Relaxed point defects in Ag2Ba2ZnO2Se2 (Cmce)

Each is one defect in a periodic cell, named by the atoms that it adds and removes. Nearby atoms may have rearranged, and its site needn't be the most stable one. Unless it was free, the lattice is the bulk crystal's, which may come from another functional.

One O vacancy (Ag16Ba16O15Se16Zn8, charge +2), loosely relaxed in r2SCAN:
71
Lattice="0 -12.1255 0 10.0795 -3.0314 -6.0628 10.0795 3.0314 6.0628" pbc="T T T"
O 10.08 -7.751 -4.865
O 10.078 -4.37 -4.473
O 10.081 -10.969 -4.376
Ba 8.336 -9 -3.067
Ba 11.824 -8.997 -3.066
Se 6.744 -12.094 -2.996
Se 13.416 -12.093 -2.997
Se 6.808 -6.031 -3.04
Se 13.35 -6.031 -3.044
Zn 10.079 -5.757 -3.029
Ba 8.182 -2.996 -2.927
Ba 11.978 -2.996 -2.935
Zn 10.08 -11.923 -2.793
O 10.08 -7.252 -1.888
O 10.081 -1.402 -1.858
Ag 4.997 -10.596 -1.5
Ag 15.164 -10.597 -1.497
Ag 5.062 -7.565 -1.517
Ag 15.096 -7.567 -1.518
Ag 5.042 -4.556 -1.539
Ag 15.118 -4.558 -1.539
Ag 4.979 -1.453 -1.482
Ag 15.183 -1.452 -1.484
O 10.08 -10.453 -1.364
O 10.082 -4.374 -1.39
Se 3.134 -12.074 0.043
Se 17.049 -12.075 0.042
Se 6.779 -9.137 -0.014
Se 13.381 -9.137 -0.015
Ba 8.344 -6.146 0.025
Ba 11.817 -6.146 0.027
Se 3.319 -6.032 -0.025
Se 16.839 -6.036 -0.023
Ba 1.824 -3.059 -0.023
Zn 10.08 -3.107 -0.043
Ba 18.335 -3.069 -0.026
Se 6.713 -3.049 0.018
Se 13.453 -3.046 0.018
Ba 8.266 -0.079 0.026
Ba 11.893 -0.076 0.03
Ba 1.864 -8.971 0.068
Ba 18.296 -8.964 0.067
Zn 10.081 -9.353 0.163
O 10.08 -1.793 1.234
O 10.081 -7.894 1.322
Ag 5.018 -10.615 1.505
Ag 15.146 -10.617 1.502
Ag 5.079 -7.577 1.512
Ag 15.08 -7.578 1.514
Ag 4.998 -1.496 1.502
Ag 15.167 -1.494 1.502
O 10.079 -10.881 1.621
Ag 5.03 -4.582 1.559
Ag 15.13 -4.584 1.56
O 10.08 -4.873 1.773
Ba 8.285 -3.042 2.945
Ba 11.875 -3.041 2.945
Ba 8.269 -9.097 3.003
Ba 11.891 -9.097 3.009
Se 6.764 0.014 3.023
Se 13.399 0.014 3.02
Se 6.82 -6.067 3.066
Se 13.339 -6.065 3.062
Zn 10.078 0.065 3.111
Zn 10.08 -5.988 3.324
O 10.081 -1.426 4.29
O 10.081 1.533 4.565
O 10.078 -7.491 4.703
O 10.081 -4.43 4.718
Zn 10.08 -2.894 5.831
Zn 10.067 2.887 5.904

One O vacancy (Ag16Ba16O15Se16Zn8, charge +1, atomic moments summing to 0.5 μB), relaxed in r2SCAN:
71
Lattice="0 -12.1255 0 10.0795 -3.0314 -6.0628 10.0795 3.0314 6.0628" pbc="T T T"
O 10.08 -7.801 -4.827
O 10.08 -10.978 -4.374
O 10.08 -4.636 -4.364
Ba 8.331 -9.047 -3.07
Ba 11.829 -9.046 -3.069
Se 6.787 -12.113 -3.016
Se 13.372 -12.111 -3.016
Se 6.786 -6.052 -3.026
Se 13.375 -6.051 -3.027
Zn 10.08 -5.909 -2.954
Ba 8.228 -3.051 -2.97
Ba 11.931 -3.051 -2.969
Zn 10.081 -11.976 -2.819
O 10.08 -7.367 -1.796
O 10.08 -1.421 -1.824
Ag 5.031 -10.599 -1.511
Ag 15.129 -10.6 -1.51
Ag 5.054 -7.566 -1.503
Ag 15.108 -7.568 -1.504
Ag 5.026 -4.544 -1.532
Ag 15.135 -4.544 -1.533
Ag 5.011 -1.459 -1.495
Ag 15.15 -1.459 -1.496
O 10.081 -10.497 -1.352
O 10.08 -4.411 -1.366
Se 3.224 -12.094 0.028
Se 16.938 -12.095 0.027
Se 6.786 -9.131 -0.006
Se 13.375 -9.13 -0.007
Ba 1.829 -9.001 -0.001
Ba 18.331 -9.002 -0.002
Se 3.29 -6.053 -0.022
Ba 8.326 -6.146 0.022
Ba 11.834 -6.145 0.023
Se 16.869 -6.054 -0.021
Se 6.741 -3.054 -0.004
Zn 10.08 -3.121 -0.028
Se 13.421 -3.053 -0.007
Ba 1.792 -3.027 0.031
Ba 18.368 -3.029 0.03
Ba 8.282 -0.072 0.043
Ba 11.879 -0.071 0.044
Zn 10.08 -9.31 0.114
O 10.08 -1.776 1.235
O 10.08 -7.862 1.288
Ag 5.028 -10.616 1.52
Ag 15.133 -10.617 1.518
Ag 5.055 -7.591 1.514
Ag 15.105 -7.591 1.515
Ag 5.023 -4.578 1.53
Ag 15.138 -4.577 1.528
Ag 5.033 -1.504 1.511
Ag 15.129 -1.504 1.511
O 10.08 -10.828 1.656
O 10.08 -4.784 1.697
Ba 8.292 -9.046 3.023
Ba 11.869 -9.045 3.024
Se 6.787 -6.049 3.042
Se 13.375 -6.046 3.042
Ba 8.289 -3.003 2.956
Ba 11.871 -3.002 2.957
Se 6.789 0.031 3.045
Se 13.374 0.032 3.043
Zn 10.08 -5.935 3.183
Zn 10.08 0.157 3.173
O 10.08 -1.353 4.321
O 10.08 -7.365 4.438
O 10.08 -4.369 4.68
O 10.081 1.642 4.653
Zn 10.08 -2.884 5.834
Zn 10.079 3.008 6.021

One Se vacancy (Ag16Ba16O16Se15Zn8, charge +2), relaxed in r2SCAN:
71
Lattice="0 -12.1255 0 10.0795 -3.0314 -6.0628 10.0795 3.0314 6.0628" pbc="T T T"
O 10.181 -13.877 -4.783
O 10.074 -7.772 -4.759
O 10.059 -10.804 -4.36
O 10.079 -4.759 -4.333
Se 13.369 -12.2 -3.085
Ba 8.305 -9.077 -3.075
Ba 11.876 -9.086 -3.075
Zn 10.078 -6.102 -3.055
Se 13.356 -5.98 -3.095
Se 6.742 -12.123 -3.037
Se 6.799 -6.059 -3.037
Ba 8.336 -3.031 -3.03
Ba 11.78 -3.022 -2.957
Zn 10.081 -12.009 -2.935
Ag 5.172 -10.473 -1.704
O 10.09 -7.402 -1.721
Ag 5.19 -1.646 -1.698
O 10.074 -1.292 -1.718
Ag 15.119 -10.643 -1.586
Ag 15.117 -7.531 -1.592
Ag 5.039 -7.518 -1.523
Ag 5.052 -4.587 -1.517
O 10.089 -10.433 -1.37
Ag 15.098 -4.539 -1.405
Ag 15.12 -1.502 -1.398
O 10.071 -4.326 -1.273
Zn 10.082 -9.065 -0.109
Se 13.389 -9.102 -0.083
Se 16.911 -12.129 -0.01
Ba 1.712 -9.066 0.016
Se 6.724 -9.138 -0.016
Ba 18.367 -9.102 0.009
Se 3.285 -6.062 -0.003
Ba 8.313 -6.063 -0.004
Ba 11.849 -6.065 -0.002
Se 16.868 -6.066 -0.005
Zn 20.122 -6.067 -0.007
Ba 1.713 -3.067 -0.008
Se 6.726 -2.996 0.005
Ba 18.365 -3.028 -0.003
Ba 8.319 -0.009 0.004
Ba 11.852 -0.007 0.005
Zn 10.087 -3.063 0.088
Se 13.388 -3.03 0.072
O 10.066 -7.814 1.261
Ag 15.125 -10.629 1.388
Ag 15.096 -7.59 1.395
O 10.089 -1.709 1.36
Ag 5.053 -7.541 1.506
Ag 5.041 -4.609 1.514
Ag 15.114 -4.598 1.582
Ag 15.119 -1.487 1.574
O 10.074 -10.844 1.713
Ag 5.185 -10.484 1.691
O 10.092 -4.743 1.719
Ag 5.179 -1.658 1.692
Ba 11.786 -9.105 2.932
Ba 8.327 -9.096 3.005
Se 6.801 -6.071 3.03
Zn 10.083 -0.075 2.984
Se 6.742 -0.007 3.034
Se 13.351 -6.145 3.091
Zn 10.077 -6.029 3.064
Ba 8.311 -3.05 3.06
Ba 11.87 -3.04 3.062
Se 13.37 0.075 3.082
O 10.078 -7.391 4.329
O 10.06 -1.329 4.36
O 10.074 -4.37 4.751
O 10.177 1.727 4.751
Zn 10.035 -9.085 6.028

One Se vacancy (Ag16Ba16O16Se15Zn8, charge +1, atomic moments summing to 0.5 μB), loosely relaxed in r2SCAN:
71
Lattice="0 -12.1255 0 10.0795 -3.0314 -6.0628 10.0795 3.0314 6.0628" pbc="T T T"
O 10.155 -13.873 -4.782
O 10.089 -7.773 -4.76
O 10.084 -10.803 -4.363
O 10.075 -4.759 -4.331
Se 13.427 -12.205 -3.1
Ba 8.295 -9.094 -3.066
Ba 11.878 -9.093 -3.075
Zn 10.075 -6.109 -3.059
Se 13.407 -5.981 -3.099
Se 6.754 -12.126 -3.03
Se 6.797 -6.058 -3.034
Ba 8.322 -3.013 -3.011
Ba 11.806 -3.02 -3.003
Zn 10.082 -12.011 -2.94
O 10.101 -7.41 -1.723
O 10.088 -1.29 -1.72
Ag 15.119 -7.539 -1.557
Ag 15.123 -10.631 -1.548
Ag 5.044 -7.554 -1.524
Ag 5.06 -4.539 -1.514
Ag 15.108 -4.528 -1.494
Ag 15.132 -1.506 -1.489
Ag 5.004 -10.698 -1.433
O 10.094 -10.432 -1.368
Ag 5.02 -1.416 -1.424
O 10.095 -4.326 -1.282
Se 13.399 -9.099 -0.064
Zn 10.082 -9.05 -0.115
Zn 20.093 -12.116 -0.033
Ba 1.749 -9.109 0.021
Se 6.766 -9.113 -0.023
Ba 18.382 -9.096 0.02
Se 3.301 -6.066 -0.007
Ba 8.334 -6.064 -0.001
Ba 11.848 -6.063 0
Se 16.858 -6.066 -0.005
Ba 1.747 -3.025 -0.015
Se 6.768 -3.02 0.01
Ba 18.383 -3.037 -0.018
Ba 8.308 -0.005 0.001
Ba 11.857 -0.005 0.003
Se 16.906 -0.003 -0.006
Zn 10.082 -3.07 0.089
Se 13.398 -3.031 0.052
O 10.094 -7.811 1.27
Ag 5.019 -10.715 1.418
O 10.094 -1.706 1.357
Ag 5.007 -1.434 1.426
Ag 15.133 -10.625 1.48
Ag 5.062 -7.588 1.505
Ag 15.107 -7.601 1.488
Ag 5.045 -4.574 1.515
Ag 15.118 -4.59 1.55
Ag 15.121 -1.499 1.541
O 10.088 -10.849 1.715
O 10.101 -4.733 1.721
Ba 8.317 -9.114 2.984
Ba 11.806 -9.106 2.977
Se 6.798 -6.067 3.034
Zn 10.08 -0.081 2.984
Se 6.755 -0.005 3.024
Se 13.404 -6.147 3.092
Zn 10.074 -6.016 3.071
Ba 8.3 -3.035 3.051
Ba 11.873 -3.036 3.061
Se 13.426 0.077 3.093
O 10.074 -7.388 4.328
O 10.085 -1.335 4.361
O 10.089 -4.374 4.748
O 10.153 1.725 4.754
Zn 10.07 -3.041 6.056

One Ba vacancy (Ag16Ba15O16Se16Zn8, charge -2), loosely relaxed in r2SCAN:
71
Lattice="0 -12.1255 0 10.0795 -3.0314 -6.0628 10.0795 3.0314 6.0628" pbc="T T T"
O 10.067 -13.849 -4.763
O 10.074 -7.747 -4.789
O 10.081 -4.7 -4.388
O 10.025 -10.809 -4.281
Se 6.799 -6.044 -3.063
Zn 10.051 -5.991 -3.075
Se 13.4 -6.034 -3.058
Ba 11.864 -2.995 -3.064
Se 6.821 -12.103 -2.985
Se 13.421 -12.108 -3.022
Ba 8.317 -9.062 -2.972
Ba 11.845 -9.039 -3.017
Ba 8.309 -2.96 -3.032
Zn 9.951 -11.924 -2.735
O 10.074 -7.292 -1.782
O 10.203 -1.381 -1.736
Ag 5.114 -10.605 -1.467
Ag 15.103 -10.588 -1.488
Ag 5.068 -7.567 -1.495
Ag 15.121 -7.545 -1.513
Ag 5.075 -4.53 -1.507
Ag 15.145 -4.522 -1.536
Ag 5.1 -1.481 -1.5
Ag 15.145 -1.533 -1.539
O 10.195 -10.365 -1.397
O 10.027 -4.275 -1.3
Zn 9.946 -2.735 -0.192
Ba 1.738 -3.024 -0.086
Ba 18.392 -3.026 -0.072
Se 3.309 -12.123 -0.003
Ba 11.764 -12.124 0.001
Se 6.818 -9.098 0.012
Se 13.381 -9.065 0.017
Se 3.287 -6.063 -0.004
Ba 8.333 -6.071 -0.008
Ba 11.772 -6.065 -0.008
Se 16.897 -6.065 -0.002
Zn 20.11 -6.062 0.004
Se 13.38 -3.056 -0.017
Se 6.813 -3.032 -0.014
Se 16.866 -0.003 0.001
Zn 20.137 -0.004 0.009
Ba 1.736 -9.096 0.08
Ba 18.395 -9.099 0.062
Zn 9.938 -9.392 0.198
O 10.027 -7.844 1.301
O 10.193 -1.758 1.398
Ag 5.1 -10.645 1.499
Ag 15.146 -10.592 1.539
Ag 5.076 -7.598 1.503
Ag 15.146 -7.603 1.537
Ag 5.065 -4.561 1.493
Ag 15.122 -4.581 1.511
Ag 5.112 -1.52 1.464
Ag 15.104 -1.54 1.492
O 10.192 -10.742 1.734
O 10.071 -4.83 1.77
Zn 9.935 -0.206 2.722
Ba 8.308 -9.159 3.035
Zn 10.039 -6.149 3.044
Ba 8.316 -3.069 2.979
Ba 11.842 -3.085 3.02
Se 6.823 -0.023 2.989
Se 13.422 -0.019 3.022
Ba 11.856 -9.136 3.063
Se 6.794 -6.081 3.066
Se 13.395 -6.087 3.054
O 10.022 -1.309 4.279
O 10.081 -7.415 4.38
O 10.075 -4.367 4.79
O 10.067 1.731 4.765

One Zn vacancy (Ag16Ba16O16Se16Zn7, charge -2), loosely relaxed in r2SCAN:
71
Lattice="0 -12.1255 0 10.0795 -3.0314 -6.0628 10.0795 3.0314 6.0628" pbc="T T T"
O 10.079 -7.733 -4.765
O 10.08 -13.578 -4.475
O 10.079 -10.683 -4.326
O 10.08 -4.782 -4.312
Ba 8.351 -3.027 -3.161
Ba 11.809 -3.026 -3.16
Zn 10.08 -12.182 -3.091
Se 6.789 -12.119 -3.029
Se 13.371 -12.118 -3.03
Ba 8.34 -9.091 -3.009
Ba 11.819 -9.09 -3.008
Se 6.77 -6.062 -3.034
Zn 10.079 -6.1 -3.044
Se 13.389 -6.062 -3.035
O 10.079 -7.362 -1.708
O 10.08 -1.308 -1.594
Ag 5.076 -10.564 -1.515
Ag 15.084 -10.563 -1.514
Ag 5.028 -7.56 -1.5
Ag 15.131 -7.56 -1.502
Ag 5.031 -4.546 -1.512
Ag 15.128 -4.547 -1.512
Ag 5.056 -1.527 -1.532
Ag 15.103 -1.528 -1.532
O 10.08 -10.392 -1.317
O 10.08 -4.333 -1.338
Zn 10.08 -2.889 -0.154
Ba 11.849 -12.123 0.001
Ba 1.717 -9.185 0.021
Ba 18.443 -9.187 0.02
Se 6.803 -9.074 0.037
Se 13.356 -9.073 0.038
Zn 0 -6.062 0.001
Se 3.265 -6.062 -0.001
Ba 8.339 -6.062 -0.002
Ba 11.82 -6.061 0
Se 16.893 -6.064 -0.001
Se 6.804 -3.049 -0.036
Se 13.355 -3.05 -0.037
Ba 1.716 -2.934 -0.018
Ba 18.443 -2.936 -0.019
Se 3.399 0 -0.001
Ba 8.31 0.001 0
Se 16.761 0 0.001
Zn 10.08 -9.236 0.156
O 10.079 -7.79 1.339
O 10.079 -1.732 1.319
Ag 5.056 -10.596 1.533
Ag 15.104 -10.596 1.532
Ag 5.031 -7.577 1.513
Ag 15.129 -7.577 1.513
Ag 5.028 -4.563 1.502
Ag 15.131 -4.564 1.501
Ag 5.076 -1.56 1.515
Ag 15.084 -1.56 1.516
O 10.08 -10.816 1.595
O 10.08 -4.763 1.71
Se 6.771 -6.06 3.036
Se 13.389 -6.062 3.035
Zn 10.08 -6.026 3.046
Ba 8.341 -3.034 3.009
Ba 11.819 -3.033 3.01
Se 6.789 -0.004 3.031
Se 13.372 -0.005 3.028
Zn 10.08 0.058 3.092
Ba 8.352 -9.099 3.159
Ba 11.807 -9.098 3.161
O 10.08 -7.343 4.314
O 10.08 -1.441 4.328
O 10.08 1.455 4.476
O 10.08 -4.391 4.766

One interstitial O atom (Ag16Ba16O17Se16Zn8, charge -2), relaxed in r2SCAN:
73
Lattice="0 -12.1255 0 10.0795 -3.0314 -6.0628 10.0795 3.0314 6.0628" pbc="T T T"
Zn 9.961 -3.174 -5.96
O 10.052 -13.886 -4.757
O 10.379 -7.694 -4.668
O 10.219 -10.814 -4.37
O 10.036 -4.742 -4.342
Ba 8.249 -9.101 -3.391
Zn 10.277 -6.233 -3.195
Ba 11.913 -9.133 -3.059
Se 13.26 -6.041 -3.145
Se 6.841 -12.154 -3.026
Se 13.436 -12.157 -3.021
Se 6.831 -6.057 -2.987
Ba 8.36 -3.051 -2.959
Ba 11.772 -3.006 -2.982
Zn 10.089 -11.977 -2.924
Ag 14.986 -7.832 -1.762
Ag 14.913 -4.254 -1.794
O 10.158 -7.418 -1.716
O 10.064 -1.259 -1.722
Ag 15.166 -10.663 -1.469
Ag 5.06 -10.603 -1.457
Ag 5.106 -4.521 -1.493
Ag 5.089 -1.52 -1.513
Ag 15.174 -1.45 -1.461
O 10.048 -10.444 -1.421
Ag 5.05 -7.607 -1.42
O 10.118 -4.298 -1.227
Zn 10.094 -8.977 -0.25
Se 6.851 -9.115 -0.053
Ba 1.78 -3.003 -0.078
Se 13.293 -9.24 0
Ba 18.421 -8.932 -0.003
Zn 0.124 -6.123 0.04
Se 3.343 -6.082 0.011
Ba 8.455 -6.081 0.004
Ba 12.034 -6.069 0.001
O 18.394 -6.127 0.02
Se 15.561 -6.025 -0.005
Ba 18.381 -3.314 0.002
Se 13.289 -2.894 0.024
Se 3.342 -0.026 0.009
Ba 8.318 -0.013 0.01
Ba 11.8 -0.003 0.02
Se 16.969 -0.024 0.016
Ba 1.775 -9.211 0.062
Se 6.852 -3.047 0.077
Zn 10.087 -3.179 0.272
O 10.127 -7.841 1.225
O 10.048 -1.692 1.418
Ag 15.174 -10.684 1.474
Ag 5.082 -10.642 1.528
Ag 5.107 -7.648 1.519
Ag 5.036 -4.554 1.464
Ag 5.067 -1.566 1.459
Ag 15.167 -1.484 1.496
O 10.059 -10.871 1.73
O 10.157 -4.715 1.713
Ag 14.968 -7.853 1.759
Ag 14.954 -4.295 1.829
Zn 10.054 -0.141 2.948
Ba 8.376 -9.085 3.007
Ba 11.765 -9.126 3.022
Se 6.814 -6.094 3.009
Se 6.843 0.006 3.036
Se 13.448 0.011 3.039
Ba 11.895 -2.997 3.086
Se 13.285 -6.107 3.153
Zn 10.27 -5.905 3.179
Ba 8.254 -3.061 3.428
O 10.046 -7.387 4.303
O 10.179 -1.336 4.364
O 10.405 -4.464 4.675
O 10.05 1.679 4.765

One interstitial O atom (Ag16Ba16O17Se16Zn8, charge -1, atomic moments summing to 0.8 μB), relaxed in r2SCAN:
73
Lattice="0 -12.1255 0 10.0795 -3.0314 -6.0628 10.0795 3.0314 6.0628" pbc="T T T"
Zn 9.993 -3.149 -5.967
O 10.057 -13.875 -4.751
O 10.331 -7.725 -4.687
O 10.182 -10.807 -4.373
O 10.053 -4.75 -4.343
Ba 8.281 -9.102 -3.272
Zn 10.202 -6.234 -3.189
Ba 11.917 -9.138 -3.059
Se 13.29 -6.056 -3.089
Se 13.426 -12.155 -3.014
Se 6.828 -12.145 -3.022
Se 6.825 -6.064 -3.01
Ba 8.35 -3.047 -2.965
Ba 11.788 -3.015 -2.98
Zn 10.082 -11.999 -2.938
Ag 14.97 -7.777 -1.712
O 10.106 -7.43 -1.729
Ag 14.95 -4.336 -1.706
O 10.073 -1.269 -1.718
Ag 15.164 -10.653 -1.479
Ag 5.054 -10.609 -1.464
Ag 5.058 -7.597 -1.456
Ag 5.1 -4.518 -1.502
Ag 5.078 -1.514 -1.507
Ag 15.167 -1.471 -1.475
O 10.056 -10.444 -1.411
O 10.102 -4.32 -1.228
Zn 10.075 -8.993 -0.227
Ba 1.799 -3.01 -0.058
Se 13.317 -9.189 -0.003
Se 6.839 -9.115 -0.044
Ba 18.422 -8.984 0.007
Zn 0.109 -6.116 0.039
Se 3.351 -6.084 0.009
Ba 8.382 -6.078 0.005
Ba 11.914 -6.077 0.004
Se 16.007 -6.069 0.01
O 18.317 -6.094 0.007
Ba 18.402 -3.23 -0.014
Se 13.318 -2.963 0.025
Se 3.332 -0.025 0.013
Ba 8.318 -0.014 0.012
Ba 11.821 -0.014 0.014
Se 16.951 -0.023 0.012
Ba 1.784 -9.192 0.052
Se 6.836 -3.042 0.069
Zn 10.077 -3.163 0.235
O 10.105 -7.826 1.222
O 10.058 -1.702 1.409
Ag 15.173 -10.677 1.488
Ag 5.072 -10.637 1.525
Ag 5.101 -7.642 1.523
Ag 5.047 -4.559 1.479
Ag 5.056 -1.552 1.488
Ag 15.162 -1.497 1.5
O 10.074 -10.868 1.73
Ag 14.954 -7.813 1.723
O 10.114 -4.704 1.725
Ag 14.971 -4.363 1.742
Ba 8.367 -9.088 3.011
Ba 11.777 -9.119 3.022
Se 6.812 -6.08 3.029
Zn 10.079 -0.128 2.96
Se 6.824 -0.004 3.038
Se 13.435 0.007 3.03
Se 13.306 -6.09 3.102
Ba 11.913 -3.002 3.082
Zn 10.218 -5.904 3.172
Ba 8.293 -3.05 3.294
O 10.061 -7.373 4.31
O 10.173 -1.34 4.368
O 10.344 -4.428 4.698
O 10.061 1.687 4.77

One interstitial Se atom (Ag16Ba16O16Se17Zn8, charge -2), loosely relaxed in r2SCAN:
73
Lattice="0 -12.1255 0 10.0795 -3.0314 -6.0628 10.0795 3.0314 6.0628" pbc="T T T"
Zn 10.034 -3.209 -5.981
O 10.22 -13.943 -4.766
O 10.167 -7.713 -4.699
O 10.166 -4.75 -4.373
O 10.172 -10.843 -4.236
Se 13.399 -12.192 -3.053
Ba 11.829 -9.126 -3.071
Zn 10.089 -6.144 -3.132
Se 13.373 -6.019 -3.055
Ba 8.279 -9.108 -3.024
Se 6.792 -6.059 -3.034
Ba 8.362 -3.022 -3.015
Ba 11.874 -2.997 -3.031
Se 7.039 -12.164 -2.84
Zn 9.914 -11.984 -2.751
O 10.015 -7.385 -1.748
Ag 15.007 -7.405 -1.672
Ag 14.769 -10.693 -1.6
Ag 5.157 -10.645 -1.584
O 10.163 -1.378 -1.631
Ag 5.081 -7.548 -1.504
Ag 5.103 -4.52 -1.509
Ag 5.144 -1.456 -1.501
Ag 15.202 -4.537 -1.447
Ag 15.233 -1.438 -1.445
O 9.822 -10.49 -1.309
O 10.098 -4.325 -1.345
Ba 8.29 -6.049 -0.094
Zn 10.088 -2.97 -0.054
Ba 1.81 -9.102 0.016
Se 6.745 -9.089 0.006
Se 12.549 -9.067 -0.001
Se 15.792 -9.119 0.034
Ba 18.758 -9.098 0.016
Zn 10.159 -9.034 -0.049
Se 3.359 -6.055 0.013
Ba 11.81 -5.994 -0.041
Se 17.104 -5.934 -0.036
Ba 1.873 -3.028 0.022
Se 6.823 -3.027 0.009
Se 13.437 -3.019 0.009
Ba 18.418 -3.03 0.014
Se 17.129 -0.154 0.041
Se 3.372 -0.009 -0.005
Ba 11.803 -0.02 0.088
Ba 8.294 0.02 0.155
O 9.81 -7.702 1.334
O 10.095 -1.747 1.357
Ag 5.083 -10.637 1.521
Ag 5.125 -4.596 1.52
Ag 15.226 -4.622 1.464
Ag 5.095 -1.544 1.539
Ag 15.22 -1.524 1.467
Ag 5.142 -7.549 1.584
Ag 14.748 -7.493 1.598
Ag 14.952 -10.793 1.709
O 10.161 -4.719 1.684
O 10.036 -10.83 1.804
Zn 9.953 -6.226 2.797
Se 6.99 -6.026 2.87
Ba 8.282 -9.093 3.024
Ba 8.376 -3.066 3.01
Ba 11.862 -3.073 3.025
Ba 11.819 -9.085 3.079
Se 13.402 -6.004 3.077
Se 13.371 -0.06 3.101
Se 6.787 -0.012 3.063
Zn 10.09 0.08 3.2
O 10.164 -7.378 4.271
O 10.165 -1.339 4.411
O 10.177 1.626 4.73
O 10.228 -4.267 4.792
Zn 10.067 -2.852 5.982

One interstitial Se atom (Ag16Ba16O16Se17Zn8, charge -1, atomic moments summing to 0.7 μB), relaxed in r2SCAN:
73
Lattice="0 -12.1255 0 10.0795 -3.0314 -6.0628 10.0795 3.0314 6.0628" pbc="T T T"
Zn 10.054 -3.134 -6.034
O 10.109 -13.909 -4.769
O 10.153 -7.731 -4.69
O 10.146 -4.756 -4.36
O 10.094 -10.837 -4.28
Ba 11.877 -9.139 -3.087
Zn 10.102 -6.165 -3.133
Se 13.386 -12.138 -3.02
Ba 8.312 -9.092 -3.038
Se 6.813 -6.054 -3.032
Se 13.362 -6.056 -3.028
Ba 8.394 -3.036 -3.017
Ba 11.865 -2.997 -3.041
Se 6.964 -12.153 -2.862
Zn 9.959 -11.984 -2.798
Ag 15.358 -10.89 -1.87
Ag 15.35 -7.283 -1.839
O 10.007 -7.386 -1.725
Ag 5.05 -7.574 -1.559
O 10.147 -1.344 -1.642
Ag 5.091 -4.505 -1.549
Ag 15.147 -4.486 -1.461
Ag 15.18 -1.547 -1.465
Ag 5.093 -10.617 -1.388
Ag 5.093 -1.455 -1.39
O 9.859 -10.464 -1.328
O 10.118 -4.309 -1.322
Zn 10.041 -8.957 -0.125
Ba 8.319 -6.004 -0.07
Zn 10.125 -2.933 -0.067
Ba 1.683 -9.097 0.017
Se 6.808 -9.085 0
Se 12.49 -9.051 0.005
Se 15.165 -9.123 0.009
Ba 18.425 -9.097 0.017
Se 3.323 -6.062 -0.018
Ba 11.844 -5.972 -0.006
Se 17.025 -5.941 -0.013
Ba 1.858 -3.029 0.025
Se 6.825 -3.017 0.013
Se 13.384 -3.01 0.013
Ba 18.431 -3.034 0.012
Se 17.036 -0.126 0.018
Se 3.322 0.002 0.033
Ba 8.332 0.016 0.134
Ba 11.857 0.009 0.076
O 9.843 -7.707 1.335
Ag 5.084 -7.574 1.396
Ag 5.092 -4.595 1.417
O 10.125 -1.739 1.358
Ag 15.172 -4.528 1.482
Ag 15.17 -1.582 1.489
Ag 5.058 -10.606 1.573
Ag 5.071 -1.561 1.58
O 10.145 -4.748 1.729
O 10.066 -10.859 1.808
Ag 15.345 -10.915 1.872
Ag 15.339 -7.332 1.864
Zn 9.966 -6.231 2.862
Se 6.942 -6.053 2.889
Ba 8.343 -9.141 3.003
Se 13.398 -6.069 3.044
Ba 8.401 -3.061 3.01
Ba 11.863 -3.097 3.045
Ba 11.859 -9.093 3.075
Se 6.8 -0.026 3.056
Se 13.379 -0.025 3.07
Zn 10.131 0.031 3.176
O 10.086 -7.405 4.323
O 10.155 -1.357 4.423
O 10.161 1.636 4.743
O 10.109 -4.307 4.81
Zn 10.063 -2.905 6.021

One interstitial Ag atom (Ag17Ba16O16Se16Zn8, charge +1), relaxed in r2SCAN:
73
Lattice="0 -12.1255 0 10.0795 -3.0314 -6.0628 10.0795 3.0314 6.0628" pbc="T T T"
O 10.119 -13.83 -4.702
O 10.09 -7.738 -4.692
O 10.09 -10.841 -4.278
O 10.093 -4.776 -4.296
Ba 8.325 -9.147 -3.063
Ba 11.88 -9.142 -3.09
Zn 10.08 -6.229 -3.135
Se 6.839 -6.045 -3.052
Se 13.19 -12.25 -3.049
Zn 10.135 -12.155 -2.971
Se 6.775 -12.135 -3.011
Se 13.376 -6.111 -3.019
Ba 8.407 -3.066 -3.019
Ba 11.866 -3.104 -3.01
Ag 15.279 -10.997 -2.528
Ag 4.984 -7.462 -1.833
O 10.079 -7.406 -1.678
Ag 5.091 -4.361 -1.576
O 10.085 -1.325 -1.623
Ag 5.062 -10.497 -1.484
Ag 15.14 -7.613 -1.531
Ag 15.117 -4.56 -1.462
Ag 15.141 -1.558 -1.5
O 10.092 -10.392 -1.293
O 10.095 -4.278 -1.249
Ag 5.173 -1.275 -0.994
Zn 10.132 -8.916 -0.131
Se 3.276 -5.968 -0.068
Ba 11.89 -12.051 0.023
Se 16.832 -12.096 0.011
Zn 0.056 -12.037 -0.016
Ba 8.361 -12.045 0.045
Ag 15.266 -10.104 -0.021
Se 6.86 -9.101 -0.032
Ba 1.787 -9.029 -0.027
Ba 18.517 -9.036 0.016
Se 13.116 -8.892 -0.014
Se 16.877 -6.077 -0.013
Ba 8.339 -5.995 -0.032
Ba 11.837 -5.939 -0.013
Se 6.837 -3.024 0.029
Se 13.373 -2.994 0.001
Ba 18.408 -2.972 -0.018
Ba 1.79 -2.948 0.029
Zn 10.079 -2.86 -0.049
Se 3.279 -12.035 0.062
Ag 5.136 -7.431 0.909
O 10.078 -7.749 1.349
Ag 15.137 -4.602 1.413
O 10.079 -1.688 1.404
Ag 15.134 -7.633 1.518
Ag 5.06 -4.531 1.493
Ag 15.135 -1.633 1.508
Ag 5.072 -10.473 1.559
O 10.12 -10.859 1.791
O 10.057 -4.783 1.766
Ag 5.046 -1.531 1.753
Ag 15.281 1.064 2.462
Zn 10.085 -6.239 2.92
Ba 8.417 -9.175 3.016
Se 6.815 -6.068 3.015
Se 13.387 -6.108 2.999
Ba 8.318 -3.09 3.05
Ba 11.83 -3.144 3.015
Zn 10.136 -0.174 2.966
Se 6.789 0.013 3.043
Ba 11.892 -9.15 3.064
Se 13.18 -0.149 3.068
O 10.121 -7.405 4.376
O 10.068 -1.348 4.429
O 10.1 -4.299 4.812
O 10.095 1.744 4.819
Zn 10.104 -2.848 5.968
